Relaxed crystal structures

Cu4ZrSe4 (P2/m), relaxed in r2SCAN:
{"group": "P2/m", "cell": {"a": 6.858, "b": 3.93, "c": 6.411, "beta": 93.67}, "sites": [["Zr", "1a", 0, 0, 0], ["Se", "2m", 0.3289, 0, 0.2513], ["Se", "2n", 0.8254, 0.5, 0.2243], ["Cu", "2m", 0.3217, 0, 0.6275], ["Cu", "2n", 0.8421, 0.5, 0.629]]}
